Relaxed structures: P4/nmm LaOCl(001) on Pnma Sb2Se3(101)

4 cells of LaOCl(001) on 1 of Sb2Se3(101), with [100] along [010]; the film is strained by +1.9% and −2.6% in the plane and +0.7% along its normal. The learned potential PET-MAD placed the film on the substrate, for up to three pairs of terminations. DFT then relaxed up to 6 Å on each side of the interface, with the rest of the substrate held and the rest of the film rigid, and the same atoms of each slab alone.

The interface (24 Cl, 24 La, 24 O, 24 Sb and 36 Se atoms), relaxed in r2SCAN+rVV10:
132
Lattice="3.9915 0 0 0 16.7098 0 0 0 60.48" pbc="T T F"
Se 2.996 14.915 7.143
Se 0.998 11.791 8.401
Se 0.988 8.284 8.84
Sb 1.002 14.415 8.801
Sb 2.983 6.592 9.301
Sb 2.994 11.035 10.228
Se 0.995 4.117 10.264
Sb 2.987 1.997 10.879
Se 2.996 13.41 11.238
Se 0.995 0.184 11.603
Se 2.987 6.963 11.897
Se 1.001 10.396 12.412
Sb 0.987 5.099 12.643
Se 2.994 2.97 13.274
Sb 0.998 12.845 13.29
Sb 0.998 0.626 14.254
Se 2.994 15.548 14.417
Sb 2.994 9.497 14.755
Se 2.994 12.143 15.132
Se 2.994 6.311 15.326
Se 0.998 9.389 16.547
Se 0.998 3.556 16.742
Sb 0.998 6.202 17.119
Se 0.998 0.151 17.456
Sb 2.994 15.073 17.619
Sb 2.994 2.855 18.584
Se 0.998 12.729 18.599
Sb 2.994 10.597 19.215
Se 2.994 5.293 19.491
Se 0.998 8.777 19.972
Se 2.994 15.53 20.253
Se 0.998 2.304 20.733
Sb 0.998 13.71 21.009
Sb 0.998 4.742 21.641
Se 2.994 11.578 21.625
Sb 0.998 9.234 22.605
Se 2.994 7.446 22.768
Sb 2.994 1.395 23.106
Se 2.994 4.041 23.483
Se 2.994 14.918 23.677
Se 0.998 1.286 24.898
Se 0.998 12.164 25.093
Sb 0.998 14.809 25.47
Se 0.998 8.759 25.808
Sb 2.994 6.971 25.971
Sb 2.994 11.462 26.935
Se 1.095 4.546 27.061
Sb 3.106 2.448 27.701
Se 2.99 13.829 27.991
Se 1.126 0.555 28.448
Se 3.076 7.345 28.616
Se 0.912 10.788 28.929
Sb 1.076 5.548 29.469
Se 3.106 3.462 30.088
Sb 0.879 13.082 30.177
Sb 2.868 9.479 30.878
Sb 1.206 0.977 31.049
Se 3.219 16.003 31.597
Se 3.025 12.071 31.879
Se 0.743 8.09 32.043
Cl 1.669 1.844 34.17
Cl 1.815 5.785 34.186
Cl 1.568 14.345 34.231
Cl 1.726 10.276 34.378
La 3.712 3.9 35.622
La 3.724 8.079 35.575
La 3.68 12.277 35.614
La 3.664 16.417 35.579
O 3.687 1.799 36.799
O 3.72 5.995 36.807
O 1.717 8.06 36.791
O 3.703 10.156 36.831
O 3.665 14.365 36.822
O 1.677 16.439 36.809
O 1.711 3.89 36.86
O 1.687 12.28 36.867
La 1.693 1.8 38.04
La 1.718 5.994 38.04
La 1.704 10.169 38.033
La 1.677 14.354 38.052
Cl 3.693 3.901 39.384
Cl 3.693 8.079 39.384
Cl 3.693 12.256 39.384
Cl 3.693 16.434 39.384
Cl 1.698 1.813 41.195
Cl 1.698 5.99 41.195
Cl 1.698 10.168 41.195
Cl 1.698 14.345 41.195
La 3.693 3.902 42.534
La 3.693 8.079 42.534
La 3.693 12.257 42.534
La 3.693 16.434 42.534
O 3.694 1.813 43.747
O 3.694 5.991 43.747
O 3.694 10.168 43.747
O 3.694 14.346 43.747
O 1.698 3.902 43.767
O 1.698 8.079 43.767
O 1.698 12.257 43.767
O 1.698 16.434 43.767
La 1.698 1.813 44.98
La 1.698 5.99 44.98
La 1.698 10.168 44.98
La 1.698 14.345 44.98
Cl 3.693 3.901 46.319
Cl 3.693 8.079 46.319
Cl 3.693 12.256 46.319
Cl 3.693 16.434 46.319
Cl 1.698 1.813 48.13
Cl 1.698 5.99 48.13
Cl 1.698 10.168 48.13
Cl 1.698 14.345 48.13
La 3.696 3.904 49.485
La 3.696 8.081 49.485
La 3.696 12.258 49.485
La 3.696 16.436 49.485
O 3.697 1.813 50.696
O 1.702 3.903 50.711
O 3.697 5.991 50.696
O 1.702 8.08 50.711
O 3.697 10.168 50.696
O 1.702 12.258 50.711
O 3.697 14.346 50.696
O 1.702 16.435 50.711
La 1.7 1.812 51.925
La 1.7 5.989 51.925
La 1.7 10.167 51.925
La 1.7 14.344 51.925
Cl 3.691 3.903 53.343
Cl 3.691 8.081 53.343
Cl 3.691 12.258 53.343
Cl 3.691 16.436 53.343

The strained slab of P4/nmm LaOCl(001) alone (24 Cl, 24 La and 24 O atoms), relaxed in r2SCAN+rVV10:
72
Lattice="3.9915 0 0 0 16.7098 0 0 0 33.6" pbc="T T F"
Cl 1.687 1.827 7.239
Cl 1.687 6.005 7.239
Cl 1.687 10.182 7.239
Cl 1.687 14.359 7.239
La 3.683 3.916 8.644
La 3.683 8.094 8.644
La 3.683 12.271 8.644
La 3.683 16.448 8.644
O 3.684 1.827 9.858
O 1.688 3.916 9.874
O 3.684 6.005 9.858
O 1.688 8.093 9.874
O 3.684 10.182 9.858
O 1.688 12.271 9.874
O 3.684 14.36 9.858
O 1.688 16.448 9.874
La 1.688 1.827 11.088
La 1.688 6.005 11.088
La 1.688 10.182 11.088
La 1.688 14.36 11.088
Cl 3.683 3.916 12.429
Cl 3.683 8.093 12.429
Cl 3.683 12.271 12.429
Cl 3.683 16.448 12.429
Cl 1.688 1.827 14.24
Cl 1.688 6.004 14.24
Cl 1.688 10.182 14.24
Cl 1.688 14.359 14.24
La 3.683 3.916 15.579
La 3.683 8.094 15.579
La 3.683 12.271 15.579
La 3.683 16.449 15.579
O 3.683 1.827 16.792
O 1.687 3.916 16.812
O 3.683 6.005 16.792
O 1.687 8.094 16.812
O 3.683 10.182 16.792
O 1.687 12.271 16.812
O 3.683 14.36 16.792
O 1.687 16.449 16.812
La 1.688 1.827 18.025
La 1.688 6.005 18.025
La 1.688 10.182 18.025
La 1.688 14.36 18.025
Cl 3.683 3.916 19.364
Cl 3.683 8.093 19.364
Cl 3.683 12.271 19.364
Cl 3.683 16.448 19.364
Cl 1.688 1.827 21.175
Cl 1.688 6.004 21.175
Cl 1.688 10.182 21.175
Cl 1.688 14.359 21.175
La 3.686 3.918 22.529
La 3.686 8.095 22.529
La 3.686 12.273 22.529
La 3.686 16.45 22.529
O 3.687 1.828 23.74
O 3.687 6.005 23.74
O 3.687 10.182 23.74
O 3.687 14.36 23.74
O 1.692 3.917 23.756
O 1.692 8.095 23.756
O 1.692 12.272 23.756
O 1.692 16.449 23.756
La 1.689 1.826 24.97
La 1.689 6.004 24.97
La 1.689 10.181 24.97
La 1.689 14.359 24.97
Cl 3.68 3.917 26.388
Cl 3.68 8.095 26.388
Cl 3.68 12.272 26.388
Cl 3.68 16.45 26.388
